Relaxed structures from a DFT study of gaseous B(CH2SiMe3)Cl2; name: dichloro(trimethylsilylmethyl)borane

They can include metastable forms and fragments. An ion may have rearranged or come apart. Learned potentials proposed many of the starting structures.

The neutral form of B(CH2SiMe3)Cl2 (1 B, 4 C, 2 Cl, 11 H and 1 Si atoms, singlet), relaxed in ωB97X-D3(BJ):
19
pbc="F F F"
B -1.492 0.335 -1.922
C 1.448 -1.076 -0.62
Si 0.244 0.01 0.31
C -0.993 -1.041 1.236
C 1.166 1.119 1.502
C -0.669 1.145 -0.912
H 2.144 -0.474 -1.225
H 2.045 -1.677 0.085
H 0.928 -1.769 -1.299
H -1.755 -0.419 1.732
H -0.485 -1.638 2.012
H -1.517 -1.738 0.564
H 1.722 0.521 2.241
H 1.889 1.758 0.972
H 0.472 1.775 2.052
H -1.306 1.796 -0.294
H 0.115 1.74 -1.406
Cl -3.16 -0.124 -1.595
Cl -0.795 -0.243 -3.432

The cation of B(CH2SiMe3)Cl2 (1 B, 4 C, 2 Cl, 11 H and 1 Si atoms, charge +1, doublet), relaxed in ωB97X-D3(BJ):
19
pbc="F F F"
B -1.741 0.448 -1.901
C 1.662 -0.934 -0.641
Si 0.112 -0.223 0.049
C -0.86 -1.219 1.253
C 1.112 1.147 1.577
C -0.752 1.123 -0.874
H 2.262 -0.178 -1.169
H 2.276 -1.4 0.145
H 1.394 -1.721 -1.365
H -1.658 -0.628 1.727
H -0.215 -1.649 2.035
H -1.33 -2.058 0.713
H 1.667 0.375 2.122
H 1.672 1.79 0.888
H 0.216 1.563 2.05
H -1.289 1.834 -0.227
H -0.02 1.704 -1.462
Cl -3.06 1.274 -2.626
Cl -1.448 -1.248 -2.295

The anion of B(CH2SiMe3)Cl2 (1 B, 4 C, 2 Cl, 11 H and 1 Si atoms, charge -1, doublet), relaxed in ωB97X-D3(BJ):
19
pbc="F F F"
B -1.691 0.829 -1.89
C 1.579 -0.994 -0.661
Si 0.241 0.019 0.196
C -1.033 -1.164 0.902
C 1.081 0.874 1.665
C -0.473 1.302 -0.96
H 2.388 -0.341 -1.03
H 2.023 -1.733 0.029
H 1.152 -1.526 -1.525
H -1.809 -0.621 1.463
H -0.553 -1.896 1.575
H -1.538 -1.704 0.087
H 1.556 0.143 2.343
H 1.861 1.574 1.319
H 0.347 1.454 2.25
H -0.806 2.168 -0.361
H 0.364 1.658 -1.59
Cl -3.326 0.725 -0.975
Cl -1.364 -0.767 -2.836

The neutral form of B(CH2SiMe3)Cl (1 B, 4 C, 1 Cl, 11 H and 1 Si atoms, doublet), relaxed in ωB97X-D3(BJ):
18
pbc="F F F"
B 0.179 -0.847 -2.455
C -1.593 -0.692 0.524
Si 0.071 0.094 0.2
C 1.448 -1.045 0.748
C 0.191 1.73 1.099
C 0.261 0.456 -1.658
H -1.671 -1.684 0.053
H -1.754 -0.817 1.607
H -2.412 -0.069 0.13
H 1.384 -2.02 0.239
H 2.436 -0.613 0.522
H 1.397 -1.225 1.834
H -0.607 2.419 0.779
H 0.096 1.584 2.187
H 1.159 2.22 0.907
H 1.24 0.951 -1.761
H -0.547 1.16 -1.923
Cl -1.28 -1.601 -3.032

The cation of B(CH2SiMe3)Cl (1 B, 4 C, 1 Cl, 11 H and 1 Si atoms, charge +1, singlet), relaxed in ωB97X-D3(BJ):
18
pbc="F F F"
B 0.808 -2.231 0.613
C 0.657 1.7 -1.055
Si -0.088 0.306 -0.094
C -1.566 -0.468 -0.91
C -0.374 0.692 1.7
C 1.329 -1.097 -0.116
H -0.061 2.535 -1.098
H 0.887 1.405 -2.091
H 1.579 2.075 -0.585
H -1.343 -0.798 -1.938
H -1.962 -1.328 -0.345
H -2.379 0.273 -0.974
H -1.123 1.496 1.788
H 0.544 1.045 2.196
H -0.765 -0.171 2.263
H 1.525 -1.334 -1.175
H 2.219 -0.66 0.367
Cl 0.114 -3.439 1.453

The anion of B(CH2SiMe3)Cl (1 B, 4 C, 1 Cl, 11 H and 1 Si atoms, charge -1, singlet), relaxed in ωB97X-D3(BJ):
18
pbc="F F F"
B -1.366 1.804 -1.384
C 1.845 -0.668 0.441
Si 0.087 -0.029 0.149
C -0.633 0.384 1.836
C -0.894 -1.443 -0.601
C 0.138 1.475 -0.955
H 2.313 -0.974 -0.51
H 2.478 0.117 0.889
H 1.847 -1.538 1.12
H -1.653 0.78 1.711
H -0.031 1.16 2.339
H -0.666 -0.505 2.49
H -0.847 -2.344 0.036
H -0.508 -1.694 -1.602
H -1.947 -1.146 -0.727
H 0.53 2.281 -0.308
H 0.849 1.283 -1.784
Cl -1.542 1.057 -3.141
